Relaxed structures from a DFT study of gaseous TaCl2(OEt); name: dichloro(ethoxo)tantalum

They can include metastable forms and fragments. An ion may have rearranged or come apart. Learned potentials proposed many of the starting structures.

The neutral form of TaCl2(OEt) (2 C, 2 Cl, 5 H, 1 O and 1 Ta atoms, singlet), relaxed in ωB97X-D3(BJ):
11
pbc="F F F"
Ta 0.902 1.582 1.46
Cl 2.24 3.409 1.21
Cl 0.206 0.812 3.486
C -0.753 -1.38 -0.515
C -0.117 -0.128 -1.084
O 0.37 0.698 -0.04
H -0.023 -1.952 0.061
H -1.126 -2.009 -1.327
H -1.59 -1.123 0.137
H -0.837 0.461 -1.656
H 0.729 -0.369 -1.732

The cation of TaCl2(OEt) (2 C, 2 Cl, 5 H, 1 O and 1 Ta atoms, charge +1, doublet), relaxed in ωB97X-D3(BJ):
11
pbc="F F F"
Ta 0.922 1.586 1.477
Cl 2.211 3.374 1.149
Cl 0.256 0.893 3.487
C -0.768 -1.397 -0.537
C -0.123 -0.141 -1.066
O 0.373 0.67 0.047
H -0.051 -2.007 0.015
H -1.13 -1.983 -1.385
H -1.621 -1.164 0.103
H -0.818 0.505 -1.602
H 0.75 -0.337 -1.69

The anion of TaCl2(OEt) (2 C, 2 Cl, 5 H, 1 O and 1 Ta atoms, charge -1, doublet), relaxed in ωB97X-D3(BJ):
11
pbc="F F F"
Ta 0.842 1.466 1.459
Cl 2.008 3.547 1.458
Cl 0.589 1.039 3.774
C -0.793 -1.385 -0.557
C -0.095 -0.176 -1.162
O 0.403 0.67 -0.176
H -0.093 -1.949 0.064
H -1.181 -2.041 -1.344
H -1.622 -1.058 0.075
H -0.796 0.388 -1.791
H 0.737 -0.502 -1.801
